Relaxed surfaces of Mg3Zn2O5 (R-3m)

Miller indices refer to the conventional cell with roughly a = 3.0 Å, c = 36.5 Å. A slab's termination, or an adsorbate's site, needn't be the most stable one. Unless it was free, the lattice is the bulk crystal's, which may come from another functional.

A (1 0 -1 10) slab (15 Mg, 25 O and 10 Zn atoms), relaxed in r2SCAN:
50
Lattice="2.995 0 0 0 14.9385 0 0 0 22.8261" pbc="T T F"
O 0 2.992 7.142
O 0 11.951 7.14
Zn 1.498 1.484 7.203
Mg 1.498 4.481 7.211
O 0 5.972 7.175
Mg 1.498 7.458 7.219
O 0 8.942 7.18
Zn 1.498 10.442 7.207
Mg 1.498 13.433 7.201
O 0 14.917 7.168
Mg 0 0.001 9.289
O 1.498 1.465 9.325
Zn 0 2.985 9.287
O 1.498 4.514 9.279
Mg 0 5.98 9.299
O 1.498 7.472 9.302
Mg 0 8.963 9.298
O 1.498 10.425 9.33
Zn 0 11.944 9.287
O 1.498 13.471 9.272
O 0 0.029 11.395
Mg 1.498 1.501 11.413
O 0 2.973 11.431
Zn 1.498 4.489 11.415
O 0 6.012 11.393
Mg 1.498 7.483 11.411
O 0 8.97 11.413
Mg 1.498 10.458 11.416
O 0 11.928 11.433
Zn 1.498 13.452 11.411
Zn 0 0.017 13.539
O 1.498 1.538 13.501
Mg 0 3.001 13.538
Zn 0 5.997 13.539
O 1.498 7.516 13.496
Mg 0 8.978 13.528
O 1.498 10.469 13.524
Mg 0 11.961 13.527
O 1.498 13.427 13.547
O 1.498 4.47 13.554
Zn 1.498 1.518 15.623
Mg 1.498 4.508 15.625
Zn 1.498 7.499 15.619
O 0 8.998 15.646
Mg 1.498 10.483 15.607
Mg 1.498 13.46 15.615
O 0 0.011 15.684
O 0 3.024 15.658
O 0 5.99 15.686
O 0 11.968 15.652

A (10-17) slab (30 Mg, 50 O and 20 Zn atoms), relaxed in r2SCAN with the first 38 atoms held:
100
Lattice="5.99 0 0 -1.4975 13.6028 0 0 0 25.9345" pbc="T T F"
O 0 6.224 10.891
O 2.995 6.224 10.891
Mg 1.498 7.694 11.126
Mg 4.493 7.694 11.126
O 0 9.141 11.373
O 2.995 9.141 11.373
Zn 1.498 10.648 11.589
Zn 4.493 10.648 11.589
O 0 12.155 11.806
O 2.995 12.155 11.806
Mg 0 0 12.052
Mg 2.995 0 12.052
O 1.498 1.447 12.298
O 4.493 1.447 12.298
Zn 0 2.955 12.515
Zn 2.995 2.955 12.515
O 1.498 4.462 12.732
O 4.493 4.462 12.732
Mg 0 5.908 12.978
Mg 2.995 5.908 12.978
O 1.498 7.378 13.214
O 4.493 7.378 13.214
Mg 0 8.848 13.449
Mg 2.995 8.848 13.449
O 1.498 10.295 13.696
O 4.493 10.295 13.696
Zn 0 11.802 13.912
Zn 2.995 11.802 13.912
O 1.498 13.309 14.129
O 4.493 13.309 14.129
Mg 1.498 1.154 14.375
Mg 4.493 1.154 14.375
O 0 2.601 14.621
O 2.995 2.601 14.621
Zn 1.498 4.109 14.838
Zn 4.493 4.109 14.838
O 0 5.616 15.054
O 2.995 5.616 15.054
O 0 10.268 7.03
Mg 1.365 11.556 7.437
Mg 4.625 11.556 7.436
O 2.996 12.711 7.533
O 0 13.014 7.684
Zn 0.004 0.766 7.924
Zn 2.988 0.768 7.925
O 4.491 2.141 8.056
O 1.496 2.239 8.086
Mg 0.005 3.642 8.375
Mg 2.988 3.644 8.376
O 1.496 5.09 8.574
O 4.493 5.063 8.564
Zn -0.001 9.352 8.748
Mg 0.002 6.526 8.844
Mg 2.993 6.538 8.821
O 1.52 7.971 9.021
O 4.473 7.962 9.018
Zn 2.995 9.428 9.342
O 1.547 11.012 9.408
O 4.442 11.009 9.407
Mg 2.995 12.437 9.703
Mg 0 12.432 9.764
O -0.01 0.296 9.986
O 3.005 0.298 9.987
Zn 1.496 1.814 10.2
Zn 4.492 1.807 10.219
O -0.005 3.309 10.418
O 2.999 3.31 10.418
Mg 1.498 4.766 10.668
Mg 4.491 4.764 10.668
Mg 1.497 7.038 15.294
Mg 4.493 7.042 15.295
O -0.003 8.523 15.525
O 2.998 8.524 15.524
Mg 1.497 9.973 15.753
Mg 4.492 9.986 15.75
O -0.013 11.442 16.021
O 3.008 11.444 16.023
Zn 1.497 12.958 16.227
Zn 4.492 12.986 16.241
O 1.461 0.864 16.494
O 4.529 0.868 16.495
Mg 0 2.401 16.635
Mg 2.994 2.353 17.006
O 1.481 3.798 16.956
O 4.508 3.81 16.96
Zn 2.993 5.253 17.133
Zn 0.001 5.263 17.152
O 1.499 6.721 17.387
O 4.492 6.752 17.395
Mg 0.005 8.156 17.576
Mg 2.99 8.154 17.577
O 1.497 9.576 17.835
O 4.492 9.665 17.868
Mg 0.019 11.022 18.04
Mg 2.975 11.022 18.041
O 1.497 12.335 18.334
O 4.492 12.706 18.459
Zn 1.613 0.248 18.573
Zn 4.376 0.248 18.573
O 2.995 1.502 18.869
